Relaxed surfaces of Rh (Fm-3m)

Miller indices refer to the conventional cell with roughly a = 3.8 Å. A slab's termination, or an adsorbate's site, needn't be the most stable one. Unless it was free, the lattice is the bulk crystal's, which may come from another functional.

A (111) slab (Rh7), relaxed in r2SCAN:
7
Lattice="2.687 0 0 -1.3435 2.327 0 0 0 27.5034" pbc="T T F"
Rh 0 0 7.226
Rh 0 1.551 9.378
Rh 1.343 0.776 11.549
Rh 0 0 13.752
Rh 0 1.551 15.955
Rh 1.343 0.776 18.126
Rh 0 0 20.277

A (331) slab (Rh18), relaxed in r2SCAN:
18
Lattice="2.687 0 0 1.3435 5.8561 0 0 0 29.1601" pbc="T T F"
Rh 2.687 0.038 7.305
Rh 1.343 2.149 8.098
Rh 2.687 4.277 8.88
Rh 2.687 0.613 9.802
Rh 1.343 2.8 10.669
Rh 2.687 4.944 11.527
Rh 2.687 1.231 12.399
Rh 1.343 3.378 13.273
Rh 2.687 5.545 14.128
Rh 2.687 1.852 15.032
Rh 1.343 4.019 15.888
Rh 1.343 0.311 16.761
Rh 2.687 2.454 17.633
Rh 1.343 4.597 18.491
Rh 1.343 0.928 19.358
Rh 2.687 3.121 20.281
Rh 1.343 5.248 21.063
Rh 1.343 1.503 21.855

A (110) slab (Rh12), relaxed in r2SCAN:
12
Lattice="2.687 0 0 0 3.8 0 0 0 29.1184" pbc="T T F"
Rh 0 0 7.289
Rh 1.343 1.9 8.49
Rh 0 0 9.855
Rh 1.343 1.9 11.221
Rh 0 0 12.536
Rh 1.343 1.9 13.872
Rh 0 0 15.246
Rh 1.343 1.9 16.582
Rh 0 0 17.897
Rh 1.343 1.9 19.263
Rh 0 0 20.628
Rh 1.343 1.9 21.83

A (100) slab (Rh8), relaxed in r2SCAN:
8
Lattice="2.687 0 0 0 2.687 0 0 0 27.6399" pbc="T T F"
Rh 0 0 7.241
Rh 1.343 1.343 9.06
Rh 0 0 10.968
Rh 1.343 1.343 12.874
Rh 0 0 14.766
Rh 1.343 1.343 16.672
Rh 0 0 18.58
Rh 1.343 1.343 20.399

A (111) slab (Rh4), relaxed in r2SCAN:
4
Lattice="2.687 0 0 -1.3435 2.327 0 0 0 20.9217" pbc="T T F"
Rh 0 0 7.229
Rh 0 1.551 9.384
Rh 1.343 0.776 11.537
Rh 0 0 13.693

A (111) slab with H added as an adsorbate (HRh28), relaxed in r2SCAN with the first 14 atoms held:
29
Lattice="-1.3435 6.981 0 -6.7174 2.327 0 0 0 20.9217" pbc="T T F"
Rh 0 0 5.979
Rh -4.03 2.327 5.979
Rh -1.343 2.327 5.979
Rh -5.374 4.654 5.979
Rh -2.687 4.654 5.979
Rh -6.717 6.981 5.979
Rh -4.03 6.981 5.979
Rh -2.687 1.551 8.134
Rh -6.717 3.878 8.134
Rh -4.03 3.878 8.134
Rh -1.343 3.878 8.134
Rh -5.374 6.205 8.134
Rh -2.687 6.205 8.134
Rh -6.717 8.532 8.134
Rh -1.343 0.774 10.285
Rh -5.373 3.104 10.285
Rh -2.687 3.101 10.285
Rh -6.719 5.43 10.285
Rh -4.031 5.43 10.285
Rh -1.342 5.43 10.285
Rh -5.374 7.757 10.291
Rh -0.014 0.005 12.439
Rh -1.332 2.337 12.439
Rh -5.371 4.639 12.439
Rh -2.687 4.654 12.445
Rh -4.029 2.348 12.476
Rh -6.736 6.971 12.476
Rh -4.013 6.969 12.476
H -5.374 7.757 13.429

A (111) slab with H added as an adsorbate (HRh28), relaxed in r2SCAN with the first 14 atoms held:
29
Lattice="-1.3435 6.981 0 -6.7174 2.327 0 0 0 20.9217" pbc="T T F"
Rh 0 0 5.979
Rh -4.03 2.327 5.979
Rh -1.343 2.327 5.979
Rh -5.374 4.654 5.979
Rh -2.687 4.654 5.979
Rh -6.717 6.981 5.979
Rh -4.03 6.981 5.979
Rh -2.687 1.551 8.134
Rh -6.717 3.878 8.134
Rh -4.03 3.878 8.134
Rh -1.343 3.878 8.134
Rh -5.374 6.205 8.134
Rh -2.687 6.205 8.134
Rh -6.717 8.532 8.134
Rh -1.345 0.776 10.291
Rh -5.372 3.103 10.285
Rh -2.686 3.102 10.291
Rh -6.717 5.429 10.289
Rh -4.03 5.431 10.286
Rh -1.343 5.431 10.286
Rh -5.373 7.759 10.29
Rh -5.37 4.655 12.441
Rh -2.684 4.668 12.444
Rh -6.728 6.979 12.446
Rh -8.048 9.302 12.445
Rh -4.05 2.342 12.468
Rh -1.318 2.339 12.469
Rh -4.03 6.956 12.468
H -2.682 1.554 13.422

A (111) slab with H added as an adsorbate (HRh28), relaxed in r2SCAN with the first 14 atoms held:
29
Lattice="-1.3435 6.981 0 -6.7174 2.327 0 0 0 20.9217" pbc="T T F"
Rh 0 0 5.979
Rh -4.03 2.327 5.979
Rh -1.343 2.327 5.979
Rh -5.374 4.654 5.979
Rh -2.687 4.654 5.979
Rh -6.717 6.981 5.979
Rh -4.03 6.981 5.979
Rh -2.687 1.551 8.134
Rh -6.717 3.878 8.134
Rh -4.03 3.878 8.134
Rh -1.343 3.878 8.134
Rh -5.374 6.205 8.134
Rh -2.687 6.205 8.134
Rh -6.717 8.532 8.134
Rh -1.339 0.778 10.292
Rh -5.374 3.098 10.291
Rh -2.687 3.102 10.303
Rh -6.717 5.431 10.292
Rh -4.032 5.428 10.291
Rh -1.348 5.431 10.291
Rh -5.372 7.755 10.291
Rh -4.03 2.325 12.446
Rh -1.341 2.326 12.446
Rh -5.373 4.654 12.445
Rh -2.688 4.653 12.447
Rh -6.717 6.978 12.445
Rh -4.031 6.98 12.445
Rh -1.342 6.978 12.515
H -8.031 9.251 14.076

A (111) slab with S added as an adsorbate (Rh28S), relaxed in r2SCAN with the first 14 atoms held:
29
Lattice="-1.3435 6.981 0 -6.7174 2.327 0 0 0 20.9217" pbc="T T F"
Rh 0 0 5.979
Rh -4.03 2.327 5.979
Rh -1.343 2.327 5.979
Rh -5.374 4.654 5.979
Rh -2.687 4.654 5.979
Rh -6.717 6.981 5.979
Rh -4.03 6.981 5.979
Rh -2.687 1.551 8.134
Rh -6.717 3.878 8.134
Rh -4.03 3.878 8.134
Rh -1.343 3.878 8.134
Rh -5.374 6.205 8.134
Rh -2.687 6.205 8.134
Rh -6.717 8.532 8.134
Rh -1.35 0.777 10.288
Rh -5.37 3.107 10.293
Rh -2.685 3.096 10.288
Rh -6.716 5.424 10.293
Rh -4.036 5.431 10.293
Rh -1.343 5.43 10.29
Rh -5.37 7.762 10.288
Rh -5.374 4.654 12.433
Rh -2.687 4.706 12.447
Rh -6.762 6.955 12.447
Rh -8.016 9.282 12.447
Rh -4.051 2.349 12.528
Rh -1.314 2.333 12.528
Rh -4.04 6.952 12.528
S -2.687 1.551 14.123

A (111) slab with S added as an adsorbate (Rh28S), relaxed in r2SCAN with the first 14 atoms held:
29
Lattice="-1.3435 6.981 0 -6.7174 2.327 0 0 0 20.9217" pbc="T T F"
Rh 0 0 5.979
Rh -4.03 2.327 5.979
Rh -1.343 2.327 5.979
Rh -5.374 4.654 5.979
Rh -2.687 4.654 5.979
Rh -6.717 6.981 5.979
Rh -4.03 6.981 5.979
Rh -2.687 1.551 8.134
Rh -6.717 3.878 8.134
Rh -4.03 3.878 8.134
Rh -1.343 3.878 8.134
Rh -5.374 6.205 8.134
Rh -2.687 6.205 8.134
Rh -6.717 8.532 8.134
Rh -1.345 0.772 10.294
Rh -5.37 3.103 10.294
Rh -2.688 3.099 10.294
Rh -6.72 5.433 10.294
Rh -4.033 5.432 10.294
Rh -1.34 5.431 10.294
Rh -5.374 7.757 10.266
Rh -0.027 0.011 12.44
Rh -1.32 2.345 12.44
Rh -5.37 4.625 12.44
Rh -4.027 2.363 12.529
Rh -2.687 4.654 12.455
Rh -6.75 6.966 12.529
Rh -4.001 6.96 12.529
S -5.374 7.757 14.113
